Relaxed point defects in CsRb2Ag3Sb2 (R-3m)

Each is one defect in a periodic cell, named by the atoms that it adds and removes. Nearby atoms may have rearranged, and its site needn't be the most stable one. Unless it was free, the lattice is the bulk crystal's, which may come from another functional.

Ag in place of one Sb atom (Ag49Cs16Rb32Sb31, charge +2), relaxed in r2SCAN+rVV10:
128
Lattice="12.7426 -7.3569 -7.6506 0 14.7139 -7.6506 12.7426 7.3569 7.6506" pbc="T T T"
Sb 12.751 3.794 -13.406
Sb 9.644 9.157 -13.42
Sb 15.86 9.16 -13.417
Ag 12.751 5.743 -11.606
Ag 11.323 8.204 -11.587
Ag 14.184 8.208 -11.577
Ag 11.171 2.841 -11.441
Ag 14.328 2.841 -11.439
Ag 8.037 8.268 -11.443
Ag 17.466 8.27 -11.44
Ag 9.617 11.004 -11.448
Ag 15.885 11.007 -11.444
Sb 12.749 -3.658 -9.521
Rb 12.748 0.009 -9.52
Sb 9.573 1.882 -9.509
Sb 15.925 1.877 -9.507
Rb 9.569 5.537 -9.528
Rb 15.927 5.535 -9.527
Sb 6.403 7.368 -9.511
Sb 19.096 7.369 -9.507
Rb 12.745 11.039 -9.513
Rb 6.372 11.054 -9.516
Rb 19.124 11.054 -9.515
Sb 3.193 12.883 -9.518
Sb 9.582 12.866 -9.509
Sb 15.915 12.87 -9.504
Sb 22.301 12.883 -9.517
Ag 12.748 7.359 -9.38
Cs 12.749 3.568 -7.553
Cs 9.47 9.267 -7.551
Cs 16.027 9.266 -7.548
Rb 12.747 -3.597 -5.883
Sb 9.587 5.54 -5.853
Sb 15.906 5.542 -5.855
Rb 3.256 12.844 -5.883
Rb 22.239 12.843 -5.883
Sb 12.75 0.017 -5.819
Rb 9.542 1.849 -5.807
Rb 15.952 1.849 -5.806
Rb 6.372 7.343 -5.808
Rb 19.124 7.342 -5.805
Sb 6.386 11.035 -5.82
Sb 12.748 11.018 -5.846
Sb 19.111 11.034 -5.822
Rb 9.575 12.893 -5.804
Rb 15.918 12.892 -5.804
Rb 12.747 7.37 -5.632
Ag 7.981 4.614 -3.854
Ag 17.513 4.615 -3.856
Ag 3.184 7.396 -3.85
Ag 12.75 12.869 -3.854
Ag 17.551 15.632 -3.851
Ag 7.99 -0.93 -3.849
Ag 11.162 -0.913 -3.842
Ag 14.334 -0.911 -3.837
Ag 17.505 -0.927 -3.847
Ag 6.379 1.844 -3.84
Ag 12.746 1.85 -3.831
Ag 19.112 1.845 -3.84
Ag 4.781 4.613 -3.844
Ag 11.148 4.606 -3.845
Ag 14.347 4.606 -3.845
Ag 20.716 4.614 -3.845
Ag 9.554 7.363 -3.843
Ag 15.941 7.364 -3.843
Ag 22.311 7.398 -3.85
Ag 4.783 10.13 -3.843
Ag 7.968 10.123 -3.833
Ag 11.154 10.132 -3.842
Ag 14.34 10.13 -3.842
Ag 17.528 10.125 -3.833
Ag 20.713 10.131 -3.844
Ag 6.373 12.878 -3.836
Ag 19.127 12.881 -3.842
Ag 7.946 15.634 -3.849
Ag 11.149 15.636 -3.845
Ag 14.346 15.639 -3.848
Rb 3.193 1.853 -1.882
Rb 9.568 1.853 -1.856
Rb 15.927 1.853 -1.856
Rb 22.302 1.853 -1.882
Sb 6.382 3.698 -1.869
Sb 12.748 3.703 -1.869
Sb 19.114 3.7 -1.871
Rb 6.377 7.376 -1.854
Rb 19.119 7.378 -1.854
Sb 9.566 9.206 -1.866
Sb 15.93 9.207 -1.867
Rb 9.558 12.884 -1.856
Rb 15.939 12.885 -1.856
Sb 12.751 14.713 -1.875
Rb 12.747 18.394 -1.87
Rb 12.748 7.375 -1.804
Cs 6.414 0.001 -0.051
Cs 3.198 5.568 -0.053
Cs 22.301 5.566 -0.051
Cs 12.748 0.024 -0.001
Cs 19.087 0.001 -0.048
Cs 9.554 5.524 -0.005
Cs 15.942 5.523 -0.004
Cs 6.386 11.04 -0.006
Cs 19.11 11.041 -0.006
Cs 12.748 11.058 -0.005
Cs 9.544 16.544 -0.05
Cs 15.955 16.544 -0.05
Sb 9.547 1.84 1.834
Sb 15.953 1.841 1.832
Rb 6.357 3.672 1.84
Rb 12.748 3.677 1.82
Rb 19.14 3.67 1.841
Sb 6.364 7.351 1.837
Sb 12.748 7.361 1.839
Sb 19.13 7.35 1.836
Rb 9.56 9.201 1.818
Rb 15.933 9.201 1.818
Sb 9.571 12.902 1.833
Sb 15.927 12.9 1.833
Rb 12.749 14.759 1.828
Ag 9.554 3.682 3.808
Ag 15.942 3.684 3.804
Ag 7.962 6.437 3.807
Ag 11.149 6.44 3.803
Ag 14.345 6.44 3.802
Ag 17.532 6.438 3.807
Ag 12.747 9.212 3.8
Ag 11.159 11.976 3.804
Ag 14.337 11.975 3.802
Cs 12.748 7.369 7.475

One interstitial Sb atom (Ag48Cs16Rb32Sb33, charge +2, atomic moments summing to 0.5 μB), relaxed in r2SCAN+rVV10:
129
Lattice="12.7426 -7.3569 -7.6506 0 14.7139 -7.6506 12.7426 7.3569 7.6506" pbc="T T T"
Ag 12.771 5.538 -11.464
Ag 11.172 8.284 -11.493
Ag 14.337 8.288 -11.454
Ag 11.216 2.794 -11.439
Ag 17.288 8.503 -11.314
Sb 12.743 -3.674 -9.508
Rb 12.75 0.009 -9.504
Sb 15.937 1.843 -9.485
Sb 9.582 1.854 -9.51
Rb 9.569 5.522 -9.505
Rb 15.933 5.525 -9.486
Sb 6.375 7.355 -9.511
Sb 12.752 7.375 -9.484
Rb 6.372 11.002 -9.537
Rb 12.751 11.041 -9.504
Rb 19.081 11.14 -9.454
Sb 9.58 12.873 -9.522
Sb 15.918 12.914 -9.502
Sb 22.291 12.916 -9.471
Cs 9.58 9.151 -7.697
Cs 12.751 3.678 -7.645
Cs 15.886 9.233 -7.556
Cs 19.136 3.607 -7.55
Cs 22.407 9.264 -7.265
Rb 9.626 12.754 -5.894
Rb 12.687 -3.639 -5.827
Sb 12.747 0.023 -5.825
Rb 9.559 1.836 -5.823
Rb 15.927 1.842 -5.795
Sb 9.58 5.502 -5.826
Sb 15.943 5.519 -5.814
Rb 6.378 7.278 -5.835
Rb 12.751 7.336 -5.798
Rb 19.121 7.355 -5.785
Sb 6.393 10.933 -5.82
Sb 12.775 11.017 -5.802
Sb 19.125 11.024 -5.814
Sb 0.055 11.067 -5.794
Rb 3.267 12.907 -5.839
Rb 15.95 12.868 -5.803
Rb 22.312 12.894 -5.771
Sb 9.556 16.541 -5.725
Sb 6.968 15.029 -4.91
Ag 8.034 -0.956 -3.909
Ag 11.161 -0.908 -3.851
Ag 14.332 -0.912 -3.855
Ag 6.373 1.937 -3.918
Ag 7.976 4.605 -3.854
Ag 9.561 7.347 -3.854
Ag 11.334 15.556 -3.892
Ag 9.557 -3.685 -3.847
Ag 15.898 -3.617 -3.837
Ag 17.516 -0.893 -3.835
Ag 20.693 -0.886 -3.816
Ag 12.746 1.849 -3.827
Ag 19.125 1.848 -3.807
Ag 4.764 4.609 -3.848
Ag 11.157 4.601 -3.826
Ag 14.342 4.602 -3.829
Ag 17.529 4.606 -3.827
Ag 20.712 4.606 -3.822
Ag 22.307 7.339 -3.802
Ag 3.211 7.373 -3.847
Ag 15.942 7.359 -3.827
Ag 8.023 10.047 -3.84
Ag 1.621 10.132 -3.813
Ag 4.789 10.108 -3.796
Ag 11.185 10.09 -3.826
Ag 14.357 10.114 -3.807
Ag 17.528 10.119 -3.829
Ag 20.71 10.125 -3.812
Ag 12.775 12.84 -3.814
Ag 19.111 12.873 -3.841
Ag 14.335 15.639 -3.842
Ag 17.51 15.624 -3.829
Ag 20.71 15.63 -3.838
Ag 6.462 12.529 -3.629
Ag 8.697 16.063 -3.065
Sb 6.48 14.776 -1.966
Rb 3.155 1.86 -1.903
Rb 9.566 1.855 -1.873
Rb 15.939 1.87 -1.857
Sb 6.373 3.717 -1.872
Rb 6.377 7.376 -1.855
Rb 12.776 7.358 -1.855
Sb 15.874 20.2 -1.876
Rb 22.296 1.867 -1.845
Sb 12.746 3.687 -1.841
Sb 19.119 3.7 -1.841
Rb 19.132 7.371 -1.83
Sb 9.593 9.169 -1.845
Sb 15.952 9.194 -1.84
Rb 9.632 12.803 -1.805
Rb 15.951 12.865 -1.847
Sb 12.773 14.688 -1.82
Rb 12.712 18.377 -1.817
Cs 6.278 -0.036 -0.709
Cs 12.794 -0.02 -0.068
Cs 3.17 5.558 -0.05
Cs 9.563 5.571 -0.072
Cs 19.119 0.032 0.025
Cs 15.941 5.525 -0.017
Cs 22.299 5.541 -0.015
Cs 12.778 11.01 0.025
Cs 19.13 11.02 -0.023
Cs 15.928 16.541 -0.008
Sb 15.926 1.813 1.823
Sb 22.302 1.826 1.833
Sb 3.114 1.892 1.817
Rb 12.78 3.691 1.827
Rb 19.114 3.672 1.831
Rb 6.318 3.766 1.758
Sb 6.38 7.377 1.846
Sb 12.727 7.355 1.827
Rb 15.925 9.196 1.829
Sb 9.556 12.875 1.839
Sb 15.916 12.878 1.829
Sb 19.101 7.352 1.865
Rb 9.569 9.201 1.853
Rb 12.765 14.708 1.877
Ag 17.407 6.374 3.717
Ag 15.91 3.651 3.799
Ag 9.582 3.874 3.756
Ag 11.157 6.434 3.813
Ag 14.309 6.426 3.798
Ag 12.727 9.185 3.827
Ag 11.153 11.952 3.813
Ag 14.333 11.958 3.812
Cs 12.743 7.361 7.631

One Ag vacancy (Ag47Cs16Rb32Sb32, charge -1), relaxed in r2SCAN+rVV10:
127
Lattice="12.7426 -7.3569 -7.6506 0 14.7139 -7.6506 12.7426 7.3569 7.6506" pbc="T T T"
Ag 11.138 2.758 -11.466
Ag 12.744 5.516 -11.468
Ag 7.975 8.289 -11.469
Ag 11.153 8.278 -11.473
Ag 14.335 8.273 -11.474
Ag 15.929 11.024 -11.483
Sb 12.73 -3.674 -9.5
Rb 12.734 0.009 -9.505
Sb 9.532 1.832 -9.493
Sb 15.93 1.838 -9.505
Rb 9.556 5.515 -9.484
Rb 15.928 5.508 -9.457
Sb 6.391 7.396 -9.481
Sb 12.743 7.365 -9.488
Sb 19.114 7.365 -9.488
Rb 12.745 11.042 -9.474
Rb 19.112 11.042 -9.477
Rb 6.373 11.057 -9.489
Sb 3.186 12.897 -9.487
Sb 9.553 12.88 -9.491
Sb 15.929 12.87 -9.504
Sb 22.301 12.882 -9.493
Cs 12.74 -7.355 -7.651
Cs 12.78 3.682 -7.633
Cs 19.073 3.683 -7.632
Cs 3.186 9.2 -7.633
Cs 9.592 9.191 -7.613
Cs 15.927 9.166 -7.56
Cs 22.264 9.191 -7.614
Rb 12.741 -3.698 -5.811
Sb 12.723 -0.039 -5.819
Rb 9.558 1.843 -5.816
Rb 15.927 1.763 -5.841
Sb 15.924 5.404 -5.83
Sb 9.582 5.527 -5.806
Rb 6.38 7.349 -5.795
Sb 6.384 11.031 -5.8
Sb 12.741 11.057 -5.799
Sb 19.121 11.057 -5.804
Rb 3.187 12.861 -5.789
Rb 9.56 12.872 -5.8
Rb 15.931 12.868 -5.786
Rb 22.3 12.873 -5.802
Rb 12.864 7.355 -5.733
Rb 18.986 7.355 -5.732
Ag 14.337 4.486 -3.886
Ag 17.51 4.489 -3.886
Ag 9.557 -3.677 -3.825
Ag 4.779 -0.914 -3.826
Ag 7.961 -0.92 -3.827
Ag 11.139 -0.931 -3.831
Ag 14.33 -0.94 -3.839
Ag 17.525 -0.939 -3.84
Ag 6.37 1.841 -3.833
Ag 12.729 1.804 -3.828
Ag 19.121 1.807 -3.833
Ag 1.589 4.603 -3.82
Ag 4.781 4.605 -3.822
Ag 7.976 4.6 -3.834
Ag 11.162 4.593 -3.827
Ag 20.692 4.591 -3.832
Ag 23.879 4.601 -3.835
Ag 3.186 7.358 -3.824
Ag 9.575 7.357 -3.822
Ag 22.28 7.357 -3.826
Ag 1.591 10.11 -3.829
Ag 4.783 10.111 -3.829
Ag 7.977 10.113 -3.814
Ag 11.165 10.123 -3.818
Ag 20.695 10.122 -3.822
Ag 14.345 10.227 -3.763
Ag 17.521 10.23 -3.763
Ag 6.373 12.873 -3.817
Ag 12.735 12.909 -3.818
Ag 19.127 12.911 -3.823
Ag 4.78 15.629 -3.823
Ag 7.963 15.635 -3.821
Ag 11.141 15.646 -3.817
Ag 14.332 15.655 -3.809
Ag 17.526 15.654 -3.811
Rb 15.926 1.848 -1.864
Rb 3.185 1.854 -1.86
Sb 19.116 3.658 -1.851
Rb 6.381 7.366 -1.856
Rb 12.87 7.361 -1.917
Rb 18.993 7.36 -1.916
Rb 9.558 1.843 -1.848
Rb 22.297 1.844 -1.85
Sb 6.38 3.684 -1.85
Sb 12.736 3.658 -1.846
Sb 9.583 9.189 -1.84
Sb 15.933 9.311 -1.82
Rb 9.558 12.872 -1.834
Rb 15.929 12.953 -1.808
Sb 12.725 14.754 -1.829
Rb 12.74 18.415 -1.839
Cs 15.929 5.549 -0.09
Cs 6.373 0 0.001
Cs 12.741 0 0.002
Cs 19.115 0.002 -0.001
Cs 3.185 5.515 -0.016
Cs 9.592 5.524 -0.036
Cs 22.264 5.525 -0.037
Cs 12.783 11.033 -0.018
Cs 19.077 11.033 -0.017
Sb 3.187 1.818 1.839
Sb 9.555 1.834 1.843
Sb 22.304 1.836 1.842
Rb 6.374 3.658 1.839
Rb 12.745 3.673 1.828
Rb 19.112 3.673 1.824
Sb 6.389 7.318 1.829
Sb 12.743 7.35 1.838
Sb 19.114 7.35 1.838
Rb 9.556 9.2 1.834
Rb 15.929 9.207 1.806
Sb 9.531 12.883 1.842
Sb 15.928 1.847 1.854
Sb 15.926 12.878 1.856
Rb 12.733 14.706 1.857
Sb 12.734 18.387 1.85
Ag 9.557 3.68 3.825
Ag 15.929 3.691 3.834
Ag 7.973 6.427 3.817
Ag 11.152 6.438 3.822
Ag 14.335 6.443 3.825
Ag 12.742 9.198 3.818
